Relaxed crystal structures

Hf4Ni5Sn4 (P-43m), relaxed in r2SCAN:
{"group": "P-43m", "cell": {"a": 6.122}, "sites": [["Hf", "4e", 0.2532, 0.2532, 0.2532], ["Sn", "4e", 0.7485, 0.7485, 0.7485], ["Ni", "1a", 0, 0, 0], ["Ni", "1b", 0.5, 0.5, 0.5], ["Ni", "3d", 0.5, 0, 0]]}

Hf15NbNi16Sn16 (I-43m), relaxed in r2SCAN:
{"group": "I-43m", "cell": {"a": 12.138}, "sites": [["Nb", "2a", 0, 0, 0], ["Hf", "6b", 0, 0.5, 0.5], ["Hf", "24g", 0.2501, 0.2501, -0.0008], ["Sn", "12e", 0.2494, 0, 0], ["Sn", "12d", 0.25, 0.5, 0], ["Sn", "8c", 0.2489, 0.2489, 0.2489], ["Ni", "8c", 0.1222, 0.1222, 0.1222], ["Ni", "24g", 0.3747, 0.3747, 0.1252]]}

Hf8Ni9Sn8 (F-43m), relaxed in r2SCAN:
{"group": "F-43m", "cell": {"a": 12.197}, "sites": [["Hf", "16e", 0.1271, 0.1271, 0.1271], ["Hf", "16e", 0.625, 0.625, 0.625], ["Sn", "16e", 0.8738, 0.8738, 0.8738], ["Sn", "16e", 0.3757, 0.3757, 0.3757], ["Ni", "4a", 0, 0, 0], ["Ni", "24f", 0.2501, 0, 0], ["Ni", "4c", 0.25, 0.25, 0.25], ["Ni", "4d", 0.75, 0.75, 0.75]]}

Hf8Ni9Sn8O (Imm2), no spin, relaxed in r2SCAN:
{"group": "Imm2", "cell": {"a": 8.701, "b": 8.71, "c": 12.207}, "sites": [["Hf", "4c", 0.2597, 0, 0], ["Hf", "4c", 0.291, 0, 0.4883], ["Hf", "4d", 0, 0.2657, 0.2647], ["Hf", "4d", 0, 0.2865, 0.7772], ["Ni", "2a", 0, 0, 0.1324], ["Ni", "2a", 0, 0, 0.3936], ["Ni", "2a", 0, 0, 0.6267], ["Ni", "2b", 0, 0.5, 0.1385], ["Ni", "2b", 0, 0.5, 0.6283], ["Ni", "8e", 0.2457, 0.255, 0.3825], ["Sn", "4c", 0.2327, 0, 0.2463], ["Sn", "4c", 0.2359, 0, 0.7484], ["Sn", "4d", 0, 0.2309, 0.0181], ["Sn", "4d", 0, 0.2453, 0.5164], ["O", "2b", 0, 0.5, 0.8833]]}

Hf8Ni9Sn8 (P-4m2), relaxed in r2SCAN:
{"group": "P-4m2", "cell": {"a": 4.306, "c": 24.461}, "sites": [["Ni", "1a", 0, 0, 0], ["Ni", "1b", 0.5, 0.5, 0], ["Ni", "2f", 0.5, 0.5, 0.1288], ["Ni", "2e", 0, 0, 0.2519], ["Ni", "2f", 0.5, 0.5, 0.3759], ["Ni", "1d", 0, 0, 0.5], ["Hf", "2g", 0, 0.5, 0.0662], ["Hf", "2g", 0, 0.5, 0.314], ["Hf", "2g", 0, 0.5, 0.5621], ["Hf", "2g", 0, 0.5, 0.8104], ["Sn", "2g", 0, 0.5, 0.1902], ["Sn", "2g", 0, 0.5, 0.438], ["Sn", "2g", 0, 0.5, 0.6862], ["Sn", "2g", 0, 0.5, 0.9351]]}

Hf8Ni9Sn8 (P-4m2), relaxed in r2SCAN:
{"group": "P-4m2", "cell": {"a": 4.305, "c": 48.941}, "sites": [["Hf", "1a", 0, 0, 0], ["Hf", "1d", 0, 0, 0.5], ["Hf", "2e", 0, 0, 0.124], ["Hf", "2e", 0, 0, 0.2481], ["Hf", "2e", 0, 0, 0.3722], ["Hf", "2f", 0.5, 0.5, 0.062], ["Hf", "2f", 0.5, 0.5, 0.186], ["Hf", "2f", 0.5, 0.5, 0.31], ["Hf", "2f", 0.5, 0.5, 0.4341], ["Ni", "2g", 0, 0.5, 0.031], ["Ni", "2g", 0, 0.5, 0.155], ["Ni", "2g", 0, 0.5, 0.2791], ["Ni", "2g", 0, 0.5, 0.4026], ["Ni", "2g", 0, 0.5, 0.4687], ["Ni", "2g", 0, 0.5, 0.5345], ["Ni", "2g", 0, 0.5, 0.6589], ["Ni", "2g", 0, 0.5, 0.783], ["Ni", "2g", 0, 0.5, 0.907], ["Sn", "1b", 0.5, 0.5, 0], ["Sn", "1c", 0.5, 0.5, 0.5], ["Sn", "2e", 0, 0, 0.062], ["Sn", "2e", 0, 0, 0.186], ["Sn", "2e", 0, 0, 0.3101], ["Sn", "2e", 0, 0, 0.4344], ["Sn", "2f", 0.5, 0.5, 0.124], ["Sn", "2f", 0.5, 0.5, 0.248], ["Sn", "2f", 0.5, 0.5, 0.3719]]}
